Relaxed surfaces of Ti3NbO8 (P2/m)

Miller indices refer to the conventional cell with roughly a = 4.7 Å, b = 3.0 Å, c = 9.5 Å, beta = 90.6°. A slab's termination, or an adsorbate's site, needn't be the most stable one. Unless it was free, the lattice is the bulk crystal's, which may come from another functional.

A (10-2) slab (3 Nb, 24 O and 9 Ti atoms, net moment 1.9 μB), relaxed in r2SCAN:
36
Lattice="2.9716 0 0 0 13.1243 0 0 0 24.158" pbc="T T F"
O 1.486 3.309 7.442
O 1.486 9.823 7.511
O 0 1.243 8.526
O 0 11.877 8.534
Nb 0 3.29 8.642
O 0 5.33 8.61
O 0 7.813 8.618
Ti 0 9.83 8.562
Ti 1.486 13.078 8.806
Ti 1.486 6.609 8.938
O 1.486 3.27 10.025
O 1.486 9.855 10.069
O 1.486 13.119 10.617
O 1.486 6.571 10.738
Ti 1.486 9.802 11.903
Nb 0 0.005 12.079
O 0 1.99 12.074
O 0 4.591 12.081
Ti 0 6.567 12.079
O 0 8.544 12.077
O 0 11.144 12.084
Ti 1.486 3.333 12.255
O 1.486 6.564 13.42
O 1.486 0.016 13.541
O 1.486 3.28 14.089
O 1.486 9.865 14.133
Ti 1.486 6.526 15.22
Ti 1.486 0.057 15.352
O 0 5.322 15.54
O 0 7.804 15.548
Nb 0 9.845 15.516
O 0 1.258 15.624
Ti 0 3.305 15.596
O 0 11.892 15.632
O 1.486 3.312 16.647
O 1.486 9.826 16.716

A (10-2) slab with H added as an adsorbate (1 H, 9 Nb, 72 O and 27 Ti atoms, net moment 6.5 μB), relaxed in r2SCAN with the first 66 atoms held:
109
Lattice="8.9149 0 0 0 13.1243 0 0 0 24.158" pbc="T T F"
O 1.486 3.309 6.192
O 4.457 3.309 6.192
O 7.429 3.309 6.192
O 1.486 9.823 6.261
O 4.457 9.823 6.261
O 7.429 9.823 6.261
O 0 1.243 7.276
O 2.972 1.243 7.276
O 5.943 1.243 7.276
Ti 0 9.83 7.312
Ti 2.972 9.83 7.312
Ti 5.943 9.83 7.312
O 0 11.877 7.284
O 2.972 11.877 7.284
O 5.943 11.877 7.284
Nb 0 3.29 7.392
Nb 2.972 3.29 7.392
Nb 5.943 3.29 7.392
O 0 5.33 7.36
O 2.972 5.33 7.36
O 5.943 5.33 7.36
O 0 7.813 7.368
O 2.972 7.813 7.368
O 5.943 7.813 7.368
Ti 1.486 13.078 7.556
Ti 4.457 13.078 7.556
Ti 7.429 13.078 7.556
Ti 1.486 6.609 7.688
Ti 4.457 6.609 7.688
Ti 7.429 6.609 7.688
O 1.486 3.27 8.775
O 4.457 3.27 8.775
O 7.429 3.27 8.775
O 1.486 9.855 8.819
O 4.457 9.855 8.819
O 7.429 9.855 8.819
O 1.486 13.119 9.367
O 4.457 13.119 9.367
O 7.429 13.119 9.367
O 1.486 6.571 9.488
O 4.457 6.571 9.488
O 7.429 6.571 9.488
Ti 1.486 9.802 10.653
Ti 4.457 9.802 10.653
Ti 7.429 9.802 10.653
Nb 0 0.005 10.829
Nb 2.972 0.005 10.829
Nb 5.943 0.005 10.829
O 0 1.99 10.824
O 2.972 1.99 10.824
O 5.943 1.99 10.824
O 0 4.591 10.831
O 2.972 4.591 10.831
O 5.943 4.591 10.831
Ti 0 6.567 10.829
Ti 2.972 6.567 10.829
Ti 5.943 6.567 10.829
O 0 8.544 10.827
O 2.972 8.544 10.827
O 5.943 8.544 10.827
O 0 11.144 10.834
O 2.972 11.144 10.834
O 5.943 11.144 10.834
Ti 1.486 3.333 11.005
Ti 4.457 3.333 11.005
Ti 7.429 3.333 11.005
O 1.486 6.559 12.164
O 4.456 6.557 12.165
O 7.43 6.557 12.165
O 1.486 0.018 12.292
O 4.456 0.029 12.301
O 7.431 0.029 12.301
O 1.486 3.28 12.872
O 4.457 3.271 12.894
O 7.43 3.271 12.894
O 1.486 9.866 12.889
O 4.458 9.864 12.889
O 7.428 9.864 12.889
Ti 1.486 6.502 13.965
Ti 4.501 6.53 13.974
Ti 7.385 6.53 13.974
Ti 1.486 0.041 14.098
Ti 4.449 0.06 14.11
Ti 7.437 0.06 14.11
Ti 3.063 3.322 14.259
Ti 8.824 3.322 14.259
O 0.02 5.295 14.284
O 2.952 5.295 14.284
O 0.017 7.797 14.305
O 2.955 7.797 14.305
O 5.943 7.824 14.337
Nb 0.001 9.816 14.272
Nb 2.971 9.816 14.272
Nb 5.943 9.866 14.271
O 0.015 1.272 14.406
O 2.957 1.272 14.406
O 5.943 1.262 14.416
Ti 5.943 3.295 14.41
O 5.943 5.281 14.355
O 2.973 11.899 14.387
O 5.943 11.903 14.394
O 8.914 11.899 14.387
O 4.43 3.299 15.439
O 7.457 3.299 15.439
O 1.486 3.337 15.508
O 1.486 9.836 15.474
O 4.454 9.836 15.472
O 7.432 9.836 15.472
H 1.486 2.76 16.275

A (10-2) slab with H added as an adsorbate (1 H, 9 Nb, 72 O and 27 Ti atoms, net moment 6.6 μB), relaxed in r2SCAN with the first 66 atoms held:
109
Lattice="8.9149 0 0 0 13.1243 0 0 0 24.158" pbc="T T F"
O 1.486 3.309 6.192
O 4.457 3.309 6.192
O 7.429 3.309 6.192
O 1.486 9.823 6.261
O 4.457 9.823 6.261
O 7.429 9.823 6.261
O 0 1.243 7.276
O 2.972 1.243 7.276
O 5.943 1.243 7.276
Ti 0 9.83 7.312
Ti 2.972 9.83 7.312
Ti 5.943 9.83 7.312
O 0 11.877 7.284
O 2.972 11.877 7.284
O 5.943 11.877 7.284
Nb 0 3.29 7.392
Nb 2.972 3.29 7.392
Nb 5.943 3.29 7.392
O 0 5.33 7.36
O 2.972 5.33 7.36
O 5.943 5.33 7.36
O 0 7.813 7.368
O 2.972 7.813 7.368
O 5.943 7.813 7.368
Ti 1.486 13.078 7.556
Ti 4.457 13.078 7.556
Ti 7.429 13.078 7.556
Ti 1.486 6.609 7.688
Ti 4.457 6.609 7.688
Ti 7.429 6.609 7.688
O 1.486 3.27 8.775
O 4.457 3.27 8.775
O 7.429 3.27 8.775
O 1.486 9.855 8.819
O 4.457 9.855 8.819
O 7.429 9.855 8.819
O 1.486 13.119 9.367
O 4.457 13.119 9.367
O 7.429 13.119 9.367
O 1.486 6.571 9.488
O 4.457 6.571 9.488
O 7.429 6.571 9.488
Ti 1.486 9.802 10.653
Ti 4.457 9.802 10.653
Ti 7.429 9.802 10.653
Nb 0 0.005 10.829
Nb 2.972 0.005 10.829
Nb 5.943 0.005 10.829
O 0 1.99 10.824
O 2.972 1.99 10.824
O 5.943 1.99 10.824
O 0 4.591 10.831
O 2.972 4.591 10.831
O 5.943 4.591 10.831
Ti 0 6.567 10.829
Ti 2.972 6.567 10.829
Ti 5.943 6.567 10.829
O 0 8.544 10.827
O 2.972 8.544 10.827
O 5.943 8.544 10.827
O 0 11.144 10.834
O 2.972 11.144 10.834
O 5.943 11.144 10.834
Ti 1.486 3.333 11.005
Ti 4.457 3.333 11.005
Ti 7.429 3.333 11.005
O 1.486 6.557 12.162
O 4.459 6.558 12.165
O 7.427 6.557 12.165
O 1.486 0.016 12.291
O 4.459 0.024 12.298
O 7.428 0.024 12.298
O 1.486 3.278 12.882
O 4.46 3.277 12.898
O 7.427 3.277 12.898
O 1.486 9.869 12.889
O 4.458 9.865 12.89
O 7.428 9.865 12.89
Ti 1.486 6.502 13.964
Ti 4.498 6.533 13.973
Ti 7.388 6.533 13.973
Ti 1.485 0.05 14.099
Ti 4.451 0.057 14.107
Ti 7.435 0.057 14.107
Ti 3.065 3.316 14.256
Ti 8.819 3.316 14.257
O 0.014 5.303 14.288
O 2.958 5.303 14.288
O 0.017 7.801 14.302
O 2.954 7.8 14.303
O 5.943 7.824 14.338
Nb 0.002 9.819 14.271
Nb 2.971 9.82 14.272
Nb 5.944 9.865 14.272
O 0.004 1.273 14.377
O 2.967 1.272 14.376
O 5.943 1.263 14.416
Ti 5.941 3.299 14.414
O 5.943 5.285 14.358
O -0.001 11.901 14.387
O 2.972 11.901 14.388
O 5.943 11.9 14.395
O 4.424 3.302 15.444
O 7.461 3.303 15.444
O 1.486 3.314 15.483
O 1.486 9.837 15.475
O 4.454 9.836 15.474
O 7.433 9.836 15.474
H 1.486 3.285 16.441

A (10-2) slab (3 Nb, 24 O and 9 Ti atoms, net moment 1.7 μB), relaxed in RPBE:
36
Lattice="3.0028 0 0 0 13.3508 0 0 0 24.2751" pbc="T T F"
O 1.501 3.37 7.365
O 1.501 9.993 7.466
O 0 1.26 8.496
Ti 0 9.998 8.523
O 0 12.091 8.523
Nb 0 3.347 8.587
O 0 5.429 8.583
O 0 7.942 8.606
Ti 1.501 13.314 8.814
Ti 1.501 6.715 8.942
O 1.501 3.327 9.964
O 1.501 10.026 10.071
O 1.501 0.008 10.658
O 1.501 6.677 10.772
Ti 1.501 9.978 11.906
Nb 0 0.008 12.138
O 0 2.018 12.15
Ti 0 6.684 12.138
O 0 8.711 12.118
O 0 11.349 12.125
O 0 4.656 12.157
Ti 1.501 3.389 12.369
O 1.501 6.691 13.503
O 1.501 0.008 13.618
O 1.501 3.342 14.204
O 1.501 10.041 14.311
Ti 1.501 6.653 15.333
Ti 1.501 0.053 15.461
O 0 5.426 15.669
O 0 7.938 15.692
Nb 0 10.02 15.689
O 0 1.276 15.752
Ti 0 3.369 15.753
O 0 12.108 15.779
O 1.501 3.374 16.809
O 1.501 9.997 16.91

A (10-2) slab with N added as an adsorbate (1 N, 6 Nb, 48 O and 18 Ti atoms, net moment 2.4 μB), relaxed in RPBE with the first 48 atoms held:
73
Lattice="6.0056 0 0 0 13.3508 0 0 0 24.2751" pbc="T T F"
O 1.501 3.37 6.115
O 4.504 3.37 6.115
O 1.501 9.993 6.216
O 4.504 9.993 6.216
O 0 1.26 7.246
O 3.003 1.26 7.246
Nb 0 3.347 7.337
Nb 3.003 3.347 7.337
O 0 5.429 7.333
O 3.003 5.429 7.333
Ti 0 9.998 7.273
Ti 3.003 9.998 7.273
O 0 12.091 7.273
O 3.003 12.091 7.273
O 0 7.942 7.356
O 3.003 7.942 7.356
Ti 1.501 13.314 7.564
Ti 4.504 13.314 7.564
Ti 1.501 6.715 7.692
Ti 4.504 6.715 7.692
O 1.501 3.327 8.714
O 4.504 3.327 8.714
O 1.501 10.026 8.821
O 4.504 10.026 8.821
O 1.501 0.008 9.408
O 4.504 0.008 9.408
O 1.501 6.677 9.522
O 4.504 6.677 9.522
Ti 1.501 9.978 10.656
Ti 4.504 9.978 10.656
Nb 0 0.008 10.888
Nb 3.003 0.008 10.888
O 0 2.018 10.9
O 3.003 2.018 10.9
O 0 4.656 10.907
O 3.003 4.656 10.907
Ti 0 6.684 10.888
Ti 3.003 6.684 10.888
O 0 8.711 10.868
O 3.003 8.711 10.868
O 0 11.349 10.875
O 3.003 11.349 10.875
Ti 1.501 3.389 11.119
Ti 4.504 3.389 11.119
O 1.501 6.691 12.253
O 4.504 6.691 12.253
O 1.501 0.008 12.368
O 4.504 0.008 12.368
O 1.48 3.397 12.94
O 4.524 3.398 12.94
O 1.455 9.965 13.012
O 4.551 9.963 13.018
O 3.004 1.449 14.12
Ti 1.477 6.674 14.079
Ti 4.532 6.675 14.079
Nb 0.007 10.043 14.249
Ti 1.519 0.011 14.299
Ti 4.49 0.011 14.299
O 3.004 11.938 14.257
O 0.002 5.442 14.42
O 3.005 5.453 14.42
O 0.002 7.926 14.439
O 3.005 7.908 14.433
O 0.002 1.269 14.513
Ti 0.004 3.293 14.49
Ti 3.007 3.519 14.508
O 0.002 12.073 14.538
Nb 3.011 9.998 14.581
N 3.005 0.749 15.411
O 1.502 3.392 15.544
O 4.508 3.392 15.544
O 1.49 9.966 15.65
O 4.522 9.968 15.655

A (10-2) slab (6 Nb, 48 O and 18 Ti atoms, net moment 3 μB), relaxed in RPBE with the first 48 atoms held:
72
Lattice="6.0056 0 0 0 13.3508 0 0 0 24.2751" pbc="T T F"
O 1.501 3.37 6.115
O 4.504 3.37 6.115
O 1.501 9.993 6.216
O 4.504 9.993 6.216
O 0 1.26 7.246
O 3.003 1.26 7.246
Nb 0 3.347 7.337
Nb 3.003 3.347 7.337
O 0 5.429 7.333
O 3.003 5.429 7.333
Ti 0 9.998 7.273
Ti 3.003 9.998 7.273
O 0 12.091 7.273
O 3.003 12.091 7.273
O 0 7.942 7.356
O 3.003 7.942 7.356
Ti 1.501 13.314 7.564
Ti 4.504 13.314 7.564
Ti 1.501 6.715 7.692
Ti 4.504 6.715 7.692
O 1.501 3.327 8.714
O 4.504 3.327 8.714
O 1.501 10.026 8.821
O 4.504 10.026 8.821
O 1.501 0.008 9.408
O 4.504 0.008 9.408
O 1.501 6.677 9.522
O 4.504 6.677 9.522
Ti 1.501 9.978 10.656
Ti 4.504 9.978 10.656
Nb 0 0.008 10.888
Nb 3.003 0.008 10.888
O 0 2.018 10.9
O 3.003 2.018 10.9
O 0 4.656 10.907
O 3.003 4.656 10.907
Ti 0 6.684 10.888
Ti 3.003 6.684 10.888
O 0 8.711 10.868
O 3.003 8.711 10.868
O 0 11.349 10.875
O 3.003 11.349 10.875
Ti 1.501 3.389 11.119
Ti 4.504 3.389 11.119
O 1.501 6.691 12.253
O 4.504 6.691 12.253
O 1.501 0.008 12.368
O 4.504 0.008 12.368
O 1.497 3.342 12.954
O 4.505 3.342 12.954
O 1.493 10.042 13.087
O 4.51 10.042 13.097
Ti 1.501 6.658 14.084
Ti 4.509 6.658 14.084
Ti 1.505 0.049 14.21
Ti 4.505 0.05 14.21
Nb 0.009 10.027 14.277
O 0.003 5.43 14.428
O 3.005 5.426 14.411
O 0.002 7.945 14.431
O 0.003 1.27 14.51
O 3.005 1.276 14.49
Ti 0.008 3.369 14.502
Ti 3.011 3.374 14.5
O 3.005 7.941 14.467
O 0.002 12.101 14.515
O 3.005 12.107 14.556
Nb 3.013 10.014 14.673
O 1.506 3.374 15.558
O 4.508 3.374 15.558
O 1.48 9.998 15.715
O 4.53 9.998 15.723

A (10-2) slab with CO added as an adsorbate (1 C, 9 Nb, 73 O and 27 Ti atoms, net moment 5.9 μB), relaxed in r2SCAN with the first 66 atoms held:
110
Lattice="8.9149 0 0 0 13.1243 0 0 0 24.158" pbc="T T F"
O 1.486 3.309 6.192
O 4.457 3.309 6.192
O 7.429 3.309 6.192
O 1.486 9.823 6.261
O 4.457 9.823 6.261
O 7.429 9.823 6.261
O 0 1.243 7.276
O 2.972 1.243 7.276
O 5.943 1.243 7.276
Ti 0 9.83 7.312
Ti 2.972 9.83 7.312
Ti 5.943 9.83 7.312
O 0 11.877 7.284
O 2.972 11.877 7.284
O 5.943 11.877 7.284
Nb 0 3.29 7.392
Nb 2.972 3.29 7.392
Nb 5.943 3.29 7.392
O 0 5.33 7.36
O 2.972 5.33 7.36
O 5.943 5.33 7.36
O 0 7.813 7.368
O 2.972 7.813 7.368
O 5.943 7.813 7.368
Ti 1.486 13.078 7.556
Ti 4.457 13.078 7.556
Ti 7.429 13.078 7.556
Ti 1.486 6.609 7.688
Ti 4.457 6.609 7.688
Ti 7.429 6.609 7.688
O 1.486 3.27 8.775
O 4.457 3.27 8.775
O 7.429 3.27 8.775
O 1.486 9.855 8.819
O 4.457 9.855 8.819
O 7.429 9.855 8.819
O 1.486 13.119 9.367
O 4.457 13.119 9.367
O 7.429 13.119 9.367
O 1.486 6.571 9.488
O 4.457 6.571 9.488
O 7.429 6.571 9.488
Ti 1.486 9.802 10.653
Ti 4.457 9.802 10.653
Ti 7.429 9.802 10.653
Nb 0 0.005 10.829
Nb 2.972 0.005 10.829
Nb 5.943 0.005 10.829
O 0 1.99 10.824
O 2.972 1.99 10.824
O 5.943 1.99 10.824
O 0 4.591 10.831
O 2.972 4.591 10.831
O 5.943 4.591 10.831
Ti 0 6.567 10.829
Ti 2.972 6.567 10.829
Ti 5.943 6.567 10.829
O 0 8.544 10.827
O 2.972 8.544 10.827
O 5.943 8.544 10.827
O 0 11.144 10.834
O 2.972 11.144 10.834
O 5.943 11.144 10.834
Ti 1.486 3.333 11.005
Ti 4.457 3.333 11.005
Ti 7.429 3.333 11.005
O 1.486 6.564 12.17
O 4.457 6.563 12.171
O 7.43 6.563 12.171
O 1.486 0.014 12.286
O 4.466 0.014 12.271
O 7.421 0.014 12.271
O 1.486 3.294 12.837
O 4.46 3.29 12.838
O 7.426 3.29 12.838
O 1.486 9.855 12.877
O 4.462 9.855 12.878
O 7.424 9.855 12.878
Ti 1.486 6.534 13.971
Ti 4.456 6.525 13.971
Ti 7.43 6.525 13.971
Ti 4.46 0.056 14.081
Ti 7.426 0.056 14.081
Ti 1.486 0.073 14.163
O 3 1.269 14.329
O 8.887 1.269 14.329
Ti 2.974 3.311 14.34
Ti 5.943 3.305 14.349
Ti 8.912 3.311 14.34
O 0.003 5.323 14.298
O 2.969 5.323 14.298
O 5.943 5.321 14.293
O 0.002 7.805 14.3
O 2.97 7.805 14.3
O 5.943 7.8 14.302
Nb 5.943 9.841 14.268
Nb 2.973 9.851 14.255
Nb 8.914 9.851 14.255
O 3.002 11.887 14.346
O 8.885 11.887 14.346
O 5.943 1.258 14.364
O 5.943 11.888 14.367
O 1.486 3.277 15.396
O 4.456 3.309 15.399
O 7.43 3.309 15.399
O 4.457 9.823 15.464
O 7.429 9.823 15.464
O 1.486 9.857 15.46
C 1.486 0.057 16.551
O 1.486 0.053 17.674
